Relaxed structures from a DFT study of the aqueous cleavage of the Si-O bond of Si(OSiH3)2(OH)-OH (a cluster model of SiO2) by HF; 3 further explicit waters

They can include metastable forms and fragments. Learned potentials proposed many of the starting structures.

The reactants' complex (1 F, 15 H, 7 O and 3 Si atoms, singlet), relaxed in B3LYP-D4 in a continuum of water:
26
pbc="F F F"
O 1.213 -0.788 -0.268
Si 0.606 0.203 0.883
O -0.839 -0.396 1.32
Si -2.47 -0.494 1.137
O 1.548 0.214 2.204
Si 1.644 -0.056 3.827
O 0.509 1.738 0.346
F 0.133 1.95 -2.301
O -0.644 -1.886 -1.985
O 2.381 0.375 -2.354
O -1.601 0.422 -2.736
H 1.76 -0.383 -1
H -2.824 -1.861 0.69
H -3.112 -0.213 2.442
H -2.929 0.492 0.128
H 3.076 -0.179 4.181
H 0.927 -1.306 4.178
H 1.041 1.082 4.561
H 0.335 1.89 -0.612
H -0.71 1.225 -2.512
H 0.018 -1.626 -1.302
H -1.26 -2.488 -1.54
H 1.675 1.045 -2.481
H 3.188 0.885 -2.183
H -2.373 0.649 -2.192
H -1.292 -0.496 -2.432

The products' complex (1 F, 15 H, 7 O and 3 Si atoms, singlet), relaxed in B3LYP-D4 in a continuum of water:
26
pbc="F F F"
O 1.786 0.85 0.363
Si 1.265 0.616 -1.148
O 0.225 1.768 -1.563
Si -1.256 2.492 -1.62
O 0.68 -0.866 -1.358
Si -0.387 -1.991 -1.922
O -0.124 -2.336 1.689
F 2.515 0.773 -2.15
O 2.329 -1.222 1.826
O -0.166 1.888 2.061
O -1.809 -0.21 1.408
H 0.593 1.654 1.483
H -1.449 3.041 -2.98
H -2.303 1.486 -1.32
H -1.298 3.581 -0.618
H 0.117 -3.329 -1.548
H -0.479 -1.877 -3.397
H -1.719 -1.752 -1.321
H -0.755 -1.578 1.584
H -2.125 -0.104 0.498
H 2.961 -1.828 1.409
H 2.057 0.047 0.92
H -0.418 2.787 1.801
H -1.283 0.605 1.601
H 1.454 -1.698 1.808
H -0.411 -2.796 2.492

An intermediate (1 F, 15 H, 7 O and 3 Si atoms, singlet), relaxed in B3LYP-D4 in a continuum of water:
26
pbc="F F F"
O 1.538 -0.058 -0.105
Si 0.018 -0.318 0.549
O -1.087 -1.206 -0.3
Si -1.493 -2.8 -0.393
O -0.411 0.488 1.926
Si -0.335 0.165 3.54
O -0.586 1.164 -0.4
F 0.568 -1.689 1.43
O 1.88 -0.046 -2.859
O -0.636 0.955 -3.003
O 0.598 3.447 0.182
H -0.643 1.081 -1.407
H -2.007 -3.298 0.905
H -2.562 -2.912 -1.414
H -0.333 -3.623 -0.812
H -1.148 -1.026 3.887
H 1.066 -0.05 3.978
H -0.885 1.349 4.242
H 0.116 3.942 0.864
H 2.21 -0.668 0.236
H 1.999 -0.967 -3.138
H 1.82 -0.082 -1.875
H 0.255 0.534 -3.115
H -1.276 0.293 -3.306
H 1.475 3.287 0.567
H -0.142 2.036 -0.179
